Relaxed structures from a DFT study of the aqueous equilibrium C3H4N2 ⇌ C3H3N2⁻ + H⁺; ligand, in any protonation state: imidazole

They can include metastable forms and fragments. Learned potentials proposed many of the starting structures.

A dissolved species (3 C, 4 H and 2 N atoms, singlet), relaxed in B3LYP-D4 in a continuum of water:
9
pbc="F F F"
C 0.836 -0.132 0.54
C 0.685 1.023 -0.193
N -0.525 1.009 -0.858
C -1.097 -0.139 -0.533
N -0.31 -0.859 0.309
H 1.632 -0.494 1.186
H 1.378 1.86 -0.277
H -2.068 -0.496 -0.874
H -0.532 -1.773 0.699

A dissolved species with 12 outer waters (3 C, 28 H, 2 N and 12 O atoms, singlet), relaxed in B3LYP-D4 in a continuum of water:
45
pbc="F F F"
C 1.539 1.418 -1.962
C 0.831 2.6 -1.911
N -0.497 2.352 -2.195
C -0.586 1.046 -2.406
N 0.619 0.447 -2.28
H 2.591 1.192 -1.806
H 1.197 3.603 -1.696
H -1.497 0.497 -2.641
H 0.789 -0.571 -2.381
O 1.94 -2.668 0.023
H 1.914 -3.561 0.398
H 1.33 -2.129 0.592
O -2.308 -1.066 0.291
H -1.438 -1.18 0.743
H -2.467 -0.098 0.328
O 1.962 0.428 4.945
H 2.863 0.248 4.637
H 1.67 1.226 4.434
O 1.002 2.575 3.563
H 0.719 2.274 2.664
H 1.643 3.284 3.404
O 0.76 -2.383 -2.432
H -0.217 -2.447 -2.29
H 1.173 -2.567 -1.552
O 0.167 1.575 1.162
H 0.616 1.89 0.358
H -0.802 1.686 0.984
O -1.961 -2.307 -2.1
H -2.409 -3.161 -2.008
H -2.125 -1.835 -1.24
O 0.245 -1.554 4.172
H 0.626 -2.408 4.429
H 0.895 -0.875 4.487
O -2.528 1.722 0.672
H -3.064 1.967 1.441
H -2.705 2.418 -0.016
O -2.712 3.596 -1.28
H -1.892 3.211 -1.724
H -3.431 3.478 -1.918
O 0.202 -1.163 1.458
H 0.213 -1.332 2.433
H 0.304 -0.186 1.358
O 1.601 -4.147 -4.363
H 1.923 -3.6 -5.095
H 1.305 -3.499 -3.677

A dissolved species with 12 outer waters (3 C, 28 H, 2 N and 12 O atoms, singlet), relaxed in B3LYP-D4 in a continuum of water:
45
pbc="F F F"
C 4.139 -0.875 -0.144
C 3.497 -0.057 -1.046
N 2.218 -0.533 -1.266
C 2.1 -1.622 -0.516
N 3.234 -1.861 0.176
H 5.136 -0.842 0.288
H 3.871 0.838 -1.54
H 1.215 -2.251 -0.441
H 3.347 -2.634 0.856
O 0.003 0.016 -2.711
H 0.893 -0.132 -2.258
H 0.154 -0.088 -3.662
O 1.397 3.806 1.102
H 2.329 4.004 0.922
H 0.905 4.13 0.306
O 3.06 -3.918 2.12
H 2.953 -4.798 1.729
H 2.148 -3.644 2.392
O 0.606 -2.99 2.906
H 0.126 -2.329 2.344
H -0.056 -3.664 3.124
O -1.199 1.914 -1.103
H -0.624 1.657 -0.342
H -0.84 1.353 -1.83
O -1.649 -1.598 -1.113
H -2.407 -0.986 -0.986
H -1.066 -1.115 -1.742
O -0.745 -1.101 1.453
H -0.995 -1.348 0.527
H -0.215 -0.281 1.347
O -0.171 4.473 -1.066
H 0.323 4.656 -1.88
H -0.57 3.578 -1.202
O 0.698 1.185 0.797
H 1.301 0.809 0.131
H 1.034 2.099 0.981
O -3.175 -0.021 2.18
H -2.305 -0.464 2.019
H -3.754 -0.717 2.526
O -3.503 0.474 -0.538
H -2.743 1.076 -0.726
H -3.48 0.339 0.44
O -5.899 1.498 -1.413
H -5.04 1.116 -1.106
H -6.25 0.844 -2.036

A dissolved species with 12 outer waters (3 C, 28 H, 2 N and 12 O atoms, singlet), relaxed in B3LYP-D4 in a continuum of water:
45
pbc="F F F"
C 0.015 -0.343 3.469
C 0.786 0.636 2.885
N 0.88 0.395 1.528
C 0.176 -0.71 1.303
N -0.357 -1.186 2.446
H -0.294 -0.51 4.497
H 1.272 1.49 3.353
H 0.037 -1.189 0.336
H -0.942 -2.038 2.512
O -1.89 3.505 0.723
H -1.683 4.119 1.443
H -1.015 3.258 0.335
O 0.668 -3.251 -1.432
H 1.267 -3.522 -0.72
H 1.005 -2.366 -1.722
O -0.791 0.688 -2.081
H -1.517 0.253 -1.579
H -0.447 1.386 -1.474
O -1.936 -3.144 -0.445
H -1.014 -3.145 -0.793
H -2.237 -2.208 -0.501
O 2.326 1.261 -4.015
H 3.136 1.028 -4.494
H 2.091 0.453 -3.501
O 0.393 2.474 -0.323
H 1.223 2.691 -0.813
H 0.649 1.775 0.329
O 3.074 0.35 -0.19
H 3.808 -0.133 0.219
H 2.365 0.416 0.505
O -2.816 -0.514 -0.6
H -3.683 -0.433 -1.024
H -2.866 0.051 0.217
O -1.961 -3.517 2.245
H -1.506 -4.346 2.459
H -1.947 -3.461 1.252
O 1.505 -0.753 -2.25
H 0.643 -0.268 -2.15
H 2.071 -0.423 -1.516
O 2.823 2.704 -1.652
H 3.101 1.933 -1.11
H 2.669 2.308 -2.54
O -2.835 1.082 1.59
H -2.525 1.982 1.316
H -3.718 1.222 1.965

A dissolved species (3 C, 3 H and 2 N atoms, charge -1, singlet), relaxed in B3LYP-D4 in a continuum of water:
8
pbc="F F F"
C -0.11 0.925 -0.433
C -0.942 0.162 0.378
N -0.302 -1.017 0.684
C 0.882 -0.91 0.046
N 1.06 0.234 -0.644
H -0.286 1.912 -0.867
H -1.944 0.39 0.749
H 1.642 -1.696 0.086

A dissolved species with 12 outer waters (3 C, 27 H, 2 N and 12 O atoms, charge -1, singlet), relaxed in B3LYP-D4 in a continuum of water:
44
pbc="F F F"
C 0.571 1.529 0.248
C -0.391 0.992 1.08
N -1.111 0.053 0.368
C -0.561 0.063 -0.859
N 0.459 0.931 -0.992
H 1.322 2.292 0.45
H -0.61 1.212 2.125
H -0.907 -0.579 -1.671
O -1.241 -2.525 1.517
H -1.631 -3.095 0.813
H -1.225 -1.617 1.119
O -5.262 -3.659 2.667
H -4.428 -3.284 3.051
H -5.157 -4.62 2.727
O -2.488 -3.992 -0.497
H -2.599 -4.934 -0.303
H -3.38 -3.585 -0.331
O 0.842 2.649 -3.107
H 0.677 1.985 -2.375
H -0.013 3.083 -3.249
O 2.88 0.117 -2.073
H 3.082 -0.733 -1.654
H 1.978 0.367 -1.726
O 4.22 2.221 -0.915
H 3.711 2.991 -1.268
H 3.794 1.429 -1.329
O -2.984 -2.472 3.58
H -2.323 -2.5 2.836
H -2.55 -2.914 4.325
O 3.94 2.032 1.818
H 4.811 2.256 2.177
H 4.048 2.108 0.838
O 2.694 4.273 -1.934
H 3.159 4.759 -2.632
H 2.002 3.742 -2.406
O 6.906 2.381 -1.467
H 7.009 2.266 -2.423
H 5.931 2.32 -1.311
O -4.82 -2.723 0.078
H -5.045 -3.087 0.966
H -4.474 -1.816 0.269
O -3.817 -0.242 0.703
H -4.195 0.484 0.185
H -2.823 -0.159 0.583

A dissolved species with 12 outer waters (3 C, 27 H, 2 N and 12 O atoms, charge -1, singlet), relaxed in B3LYP-D4 in a continuum of water:
44
pbc="F F F"
C 0.959 0.682 -1.687
C 0.14 1.041 -0.635
N 0.82 0.809 0.544
C 2.016 0.329 0.16
N 2.157 0.226 -1.174
H 0.77 0.715 -2.76
H -0.876 1.435 -0.642
H 2.797 0.042 0.866
O -3.51 -0.457 -0.94
H -2.897 -1.239 -0.898
H -4.377 -0.825 -1.165
O -0.055 -2.704 -2.761
H 0.902 -2.65 -2.499
H -0.201 -1.919 -3.31
O 0.185 2.006 2.834
H 0.444 1.501 1.98
H 0.144 1.333 3.531
O 2.131 3.904 3.279
H 1.417 3.234 3.144
H 1.688 4.651 3.707
O -0.824 -1.276 1.742
H -0.2 -0.592 1.413
H -1.676 -0.786 1.833
O 4.472 0.346 -2.614
H 4.417 1.168 -3.124
H 3.619 0.311 -2.075
O -5.432 -0.526 3.245
H -4.631 -0.3 2.71
H -5.156 -1.274 3.795
O -3.232 0.133 1.741
H -2.971 1.08 1.852
H -3.401 0.006 0.776
O 2.526 -2.5 -1.932
H 3.164 -2.467 -2.68
H 2.473 -1.559 -1.633
O -2.352 2.709 2.118
H -2.791 3.156 2.856
H -1.434 2.511 2.439
O -1.761 -2.505 -0.596
H -1.304 -2.133 0.194
H -1.092 -2.552 -1.319
O 4.428 -2.031 -3.941
H 4.484 -1.116 -3.561
H 4.019 -1.917 -4.812

A dissolved species with 12 outer waters (3 C, 27 H, 2 N and 12 O atoms, charge -1, singlet), relaxed in B3LYP-D4 in a continuum of water:
44
pbc="F F F"
C -1.923 0.207 0.436
C -2.253 -1.041 -0.063
N -1.418 -1.977 0.513
C -0.626 -1.263 1.331
N -0.88 0.058 1.327
H -2.358 1.183 0.219
H -3.026 -1.322 -0.778
H 0.164 -1.713 1.935
O 1.379 1.584 0.726
H 0.569 1.07 0.989
H 1.843 0.985 0.087
O -1.858 3.949 2.396
H -1.408 3.179 2.827
H -2.503 4.253 3.051
O -2.356 -4.504 1.187
H -1.992 -3.614 0.918
H -1.901 -5.135 0.61
O -0.605 1.77 3.504
H 0.353 1.98 3.535
H -0.688 1.132 2.741
O 2.175 2.324 3.216
H 2.731 1.641 3.62
H 2.034 2.024 2.283
O 2.509 -2.704 -0.142
H 3.233 -3.225 -0.52
H 1.68 -3.108 -0.513
O 0.259 3.634 -0.67
H 0.704 2.912 -0.154
H 0.891 4.367 -0.678
O 2.358 -0.126 -1.169
H 2.455 -1.036 -0.8
H 1.483 -0.134 -1.623
O -0.4 2.57 -3.087
H 0.28 2.809 -3.735
H -0.124 3.015 -2.244
O -0.165 -0.035 -2.326
H -0.815 -0.13 -1.602
H -0.274 0.894 -2.655
O 0.155 -3.665 -1.122
H -0.458 -3.121 -0.567
H 0.085 -3.28 -2.026
O -0.038 -2.427 -3.627
H -0.081 -1.511 -3.259
H 0.809 -2.469 -4.095
